Relaxed structures: R-3m RbLaSe2(0001) on P4mm BaTiO3(210)

4 cells of RbLaSe2(0001) on 2 of BaTiO3(210), with [1-100] along [001]; the film is strained by +5.0% and +0.1% in the plane and −1.9% along its normal. The learned potential PET-MAD placed the film on the substrate, for up to three pairs of terminations. DFT then relaxed up to 6 Å on each side of the interface, with the rest of the substrate held and the rest of the film rigid, and the same atoms of each slab alone.

The interface (22 Ba, 12 La, 66 O, 12 Rb, 24 Se and 22 Ti atoms), relaxed in r2SCAN+rVV10:
158
Lattice="8.0758 0 0 0 8.891 0 0 0 57.6" pbc="T T F"
O 3.878 2.6 7.267
O 7.916 2.6 7.267
Ti 2.057 2.871 7.699
Ti 6.095 2.871 7.699
O 1.995 7.292 7.71
O 6.033 7.292 7.71
Ba 4.03 8.812 8.348
Ba 8.068 8.812 8.348
O 1.975 4.438 8.445
O 6.013 4.438 8.445
O 1.952 1.781 9.1
O 5.99 1.781 9.1
Ti 2.083 6.333 9.155
Ti 6.121 6.333 9.155
O 3.945 6.262 9.381
O 7.983 6.262 9.381
Ba 0.004 3.646 10.288
Ba 4.042 3.646 10.288
O 1.95 8.058 10.258
O 5.988 8.058 10.258
O 3.93 0.906 11.051
O 7.968 0.906 11.051
Ti 2.094 0.82 11.188
Ti 6.132 0.82 11.188
O 1.968 5.273 11.201
O 6.005 5.273 11.201
O 1.96 2.625 11.974
O 5.998 2.625 11.974
Ba 0.011 7.054 11.969
Ba 4.049 7.054 11.969
O 1.974 0 12.902
O 6.012 0 12.902
Ti 2.087 4.446 12.902
O 3.953 4.446 12.902
Ti 6.125 4.446 12.902
O 7.991 4.446 12.902
Ba 0.013 1.778 13.791
Ba 4.051 1.778 13.791
O 1.974 6.224 13.791
O 6.012 6.224 13.791
O 1.974 3.556 14.68
O 6.012 3.556 14.68
Ti 2.087 8.002 14.68
O 3.953 8.002 14.68
Ti 6.125 8.002 14.68
O 7.991 8.002 14.68
O 1.974 0.889 15.569
O 6.012 0.889 15.569
Ba 0.013 5.335 15.569
Ba 4.051 5.335 15.569
Ti 2.087 2.667 16.458
O 3.953 2.667 16.458
Ti 6.125 2.667 16.458
O 7.991 2.667 16.458
O 1.974 7.113 16.458
O 6.012 7.113 16.458
Ba 0.013 0 17.347
Ba 4.051 0 17.347
O 1.974 4.446 17.347
O 6.012 4.446 17.347
O 1.974 1.778 18.236
O 6.012 1.778 18.236
Ti 2.087 6.224 18.236
O 3.953 6.224 18.236
Ti 6.125 6.224 18.236
O 7.991 6.224 18.236
Ba 0.013 3.556 19.125
Ba 4.051 3.556 19.125
O 1.974 8.002 19.125
O 6.012 8.002 19.125
Ti 2.087 0.889 20.014
O 3.953 0.889 20.014
Ti 6.125 0.889 20.014
O 7.991 0.889 20.014
O 1.974 5.335 20.014
O 6.012 5.335 20.014
O 1.97 2.684 20.887
O 6.01 2.685 20.89
Ba 0.017 7.141 20.941
Ba 4.048 7.145 20.942
Ti 2.092 4.481 21.746
Ti 6.166 4.476 21.744
O 1.968 0.034 21.782
O 6.021 0.032 21.786
O 7.987 4.45 21.798
O 3.932 4.454 21.82
Ba 0.004 1.705 22.636
Ba 4.042 1.707 22.624
O 1.948 6.177 22.73
O 6.005 6.191 22.701
O 1.951 3.508 23.513
O 6.018 3.526 23.52
O 8.008 7.938 23.638
O 3.941 7.973 23.613
Ti 2.033 7.91 23.709
Ti 6.127 7.907 23.679
Ba 4.073 5.273 24.511
O 6.025 0.772 24.645
O 1.891 0.751 24.663
Ba 0 5.307 24.805
Ti 2.019 2.709 25.136
Ti 6.113 2.715 25.15
O 3.926 2.365 25.269
O 8.009 2.494 25.334
O 5.999 7.133 25.337
O 1.993 7.133 25.39
Ba 4.061 8.814 26.122
O 2.045 4.105 26.208
O 5.826 4.051 26.226
Ba 8.027 8.835 26.337
Rb 3.03 6.039 27.826
Rb 3.886 2.894 28.003
Se 5.011 0.267 29.563
Se 1.014 2.635 29.81
Se 0.868 7.132 29.804
Se 4.989 4.869 30.119
La 2.309 0.387 31.33
La 6.45 2.602 31.329
La 6.369 7.091 31.371
La 2.292 4.816 31.53
Se 7.739 0.408 32.943
Se 3.722 2.553 32.928
Se 7.715 4.819 32.97
Se 3.669 7.111 32.965
Rb 5.074 0.383 35.242
Rb 1.036 2.606 35.242
Rb 5.074 4.829 35.242
Rb 1.036 7.052 35.242
Se 2.373 0.384 37.543
Se 6.411 2.607 37.543
Se 2.373 4.829 37.543
Se 6.411 7.052 37.543
La 7.768 0.384 39.109
La 3.73 2.607 39.109
La 7.768 4.829 39.109
La 3.73 7.052 39.109
Se 5.084 0.383 40.676
Se 1.046 2.606 40.676
Se 5.084 4.829 40.676
Se 1.046 7.051 40.676
Rb 2.382 0.383 42.977
Rb 6.42 2.606 42.977
Rb 2.382 4.829 42.977
Rb 6.42 7.052 42.977
Se 7.756 0.384 45.277
Se 3.719 2.607 45.277
Se 7.756 4.829 45.277
Se 3.719 7.052 45.277
La 5.124 0.383 46.791
La 5.124 4.829 46.791
La 1.01 2.606 46.884
La 1.01 7.051 46.884
Se 2.436 0.382 48.414
Se 6.441 2.607 48.361
Se 2.436 4.827 48.414
Se 6.441 7.052 48.361
Rb 3.842 2.6 50.359
Rb 3.842 7.045 50.359

The strained slab of R-3m RbLaSe2(0001) alone (12 La, 12 Rb and 24 Se atoms), relaxed in r2SCAN+rVV10:
48
Lattice="8.0758 0 0 0 8.891 0 0 0 35.84" pbc="T T F"
Rb 3.535 2.585 6.675
Rb 3.534 7.031 6.675
Se 4.933 0.362 8.599
Se 4.933 4.808 8.599
Se 0.971 2.584 8.675
Se 0.971 7.03 8.675
La 6.38 2.584 10.131
La 6.38 7.03 10.131
La 2.278 0.362 10.255
La 2.278 4.807 10.255
Se 7.676 0.361 11.743
Se 7.676 4.807 11.743
Se 3.713 2.584 11.755
Se 3.713 7.03 11.755
Rb 5.057 0.36 14.04
Rb 1.019 2.583 14.04
Rb 5.057 4.805 14.04
Rb 1.019 7.028 14.04
Se 2.356 0.36 16.34
Se 6.394 2.583 16.34
Se 2.356 4.806 16.34
Se 6.394 7.029 16.34
La 7.751 0.36 17.906
La 3.713 2.583 17.906
La 7.751 4.806 17.906
La 3.713 7.028 17.906
Se 5.067 0.36 19.473
Se 1.029 2.582 19.473
Se 5.067 4.805 19.473
Se 1.029 7.028 19.473
Rb 2.365 0.36 21.774
Rb 6.403 2.583 21.774
Rb 2.365 4.805 21.774
Rb 6.403 7.028 21.774
Se 7.74 0.36 24.075
Se 3.702 2.583 24.075
Se 7.74 4.806 24.075
Se 3.702 7.029 24.075
La 5.107 0.36 25.589
La 5.107 4.805 25.589
La 0.993 2.582 25.681
La 0.993 7.028 25.681
Se 2.419 0.358 27.212
Se 6.424 2.583 27.158
Se 2.419 4.804 27.212
Se 6.424 7.029 27.158
Rb 3.825 2.576 29.156
Rb 3.825 7.022 29.156

The interface (22 Ba, 12 La, 66 O, 12 Rb, 24 Se and 22 Ti atoms), relaxed in r2SCAN+rVV10:
158
Lattice="8.0758 0 0 0 8.891 0 0 0 56" pbc="T T F"
O 1.963 1.147 6.749
O 6.001 1.147 6.749
Ba 4.011 5.435 6.882
Ba 8.049 5.435 6.882
O 3.969 2.899 7.538
O 8.007 2.899 7.538
O 1.975 7.042 7.603
O 6.013 7.042 7.603
Ti 2.055 2.573 7.726
Ti 6.093 2.573 7.726
Ba 0.012 0.02 8.181
Ba 4.05 0.02 8.181
O 1.955 4.552 8.337
O 5.993 4.552 8.337
Ti 2.047 6.312 9.313
O 3.962 6.265 9.345
Ti 6.085 6.312 9.313
O 8 6.265 9.345
O 1.974 1.81 9.388
O 6.012 1.81 9.388
O 1.954 8.04 10.231
O 5.992 8.04 10.231
Ba 0.009 3.605 10.284
Ba 4.047 3.605 10.284
Ti 2.115 0.859 11.149
O 3.939 0.886 11.111
Ti 6.153 0.859 11.149
O 7.977 0.886 11.111
O 1.971 5.321 11.15
O 6.009 5.321 11.15
O 1.974 2.667 12.02
O 6.012 2.667 12.02
Ba 0.013 7.113 12.02
Ba 4.051 7.113 12.02
O 1.974 0 12.909
O 6.012 0 12.909
Ti 2.087 4.446 12.909
O 3.953 4.446 12.909
Ti 6.125 4.446 12.909
O 7.991 4.446 12.909
Ba 0.013 1.778 13.798
Ba 4.051 1.778 13.798
O 1.974 6.224 13.798
O 6.012 6.224 13.798
O 1.974 3.556 14.687
O 6.012 3.556 14.687
Ti 2.087 8.002 14.687
O 3.953 8.002 14.687
Ti 6.125 8.002 14.687
O 7.991 8.002 14.687
O 1.974 0.889 15.576
O 6.012 0.889 15.576
Ba 0.013 5.335 15.576
Ba 4.051 5.335 15.576
Ti 2.087 2.667 16.466
O 3.953 2.667 16.466
Ti 6.125 2.667 16.466
O 7.991 2.667 16.466
O 1.974 7.113 16.466
O 6.012 7.113 16.466
Ba 0.013 0 17.355
Ba 4.051 0 17.355
O 1.974 4.446 17.355
O 6.012 4.446 17.355
O 1.974 1.778 18.244
O 6.012 1.778 18.244
Ti 2.087 6.224 18.244
O 3.953 6.224 18.244
Ti 6.125 6.224 18.244
O 7.991 6.224 18.244
Ba 0.013 3.556 19.133
Ba 4.051 3.556 19.133
O 1.974 8.002 19.133
O 6.012 8.002 19.133
Ti 2.087 0.889 20.022
O 3.953 0.889 20.022
Ti 6.125 0.889 20.022
O 7.991 0.889 20.022
O 1.974 5.335 20.022
O 6.012 5.335 20.022
O 1.95 2.7 20.92
Ba 4.031 7.182 20.947
O 6.006 2.701 20.995
Ba 0.023 7.172 20.982
O 1.96 0.061 21.723
O 6.022 0.069 21.746
Ti 6.137 4.547 21.668
O 3.953 4.384 21.834
O 7.968 4.418 21.844
Ti 2.046 4.459 21.754
Ba 8.052 1.673 22.649
O 1.975 6.171 22.645
Ba 4.093 1.691 22.73
O 5.99 6.128 22.674
O 3.991 7.986 23.524
O 1.889 3.547 23.648
O 7.979 7.893 23.61
Ti 2.088 7.875 23.755
Ti 6.103 7.896 23.828
Ba 4.003 5.277 24.286
O 2.015 0.82 24.435
O 6.017 3.561 24.429
O 6.061 0.844 24.711
Ba 8.069 5.456 24.85
Ti 1.9 2.465 25.151
O 2.134 6.933 25.229
O 5.907 6.9 25.243
Ti 6.405 2.351 25.658
O 0.111 2.705 25.76
O 3.432 2.889 25.853
Rb 3.95 8.8 26.579
Rb 4.134 5.054 27.368
Se 5.871 2.548 28.286
Se 1.558 0.434 28.892
Se 1.44 4.976 28.923
Se 5.575 7.194 29.067
La 7.011 0.484 30.306
La 2.754 2.67 30.359
La 6.987 4.962 30.388
La 2.867 7.19 30.522
Se 4.29 0.583 31.927
Se 4.279 4.827 31.878
Se 0.213 2.705 31.956
Se 0.201 7.154 32.007
Rb 1.608 0.488 34.243
Rb 5.646 2.71 34.243
Rb 1.608 4.933 34.243
Rb 5.646 7.156 34.243
Se 6.983 0.488 36.544
Se 2.945 2.711 36.544
Se 6.983 4.933 36.544
Se 2.945 7.156 36.544
La 4.302 0.488 38.11
La 0.264 2.711 38.11
La 4.302 4.933 38.11
La 0.264 7.156 38.11
Se 1.618 0.487 39.677
Se 5.656 2.71 39.677
Se 1.618 4.933 39.677
Se 5.656 7.155 39.677
Rb 6.992 0.488 41.978
Rb 2.954 2.71 41.978
Rb 6.992 4.933 41.978
Rb 2.954 7.156 41.978
Se 4.291 0.488 44.278
Se 0.253 2.711 44.278
Se 4.291 4.933 44.278
Se 0.253 7.156 44.278
La 5.696 2.71 45.792
La 5.696 7.155 45.792
La 1.582 0.487 45.885
La 1.582 4.933 45.885
Se 7.013 0.488 47.362
Se 3.008 2.709 47.415
Se 7.013 4.934 47.362
Se 3.008 7.154 47.415
Rb 4.414 0.481 49.36
Rb 4.414 4.927 49.36
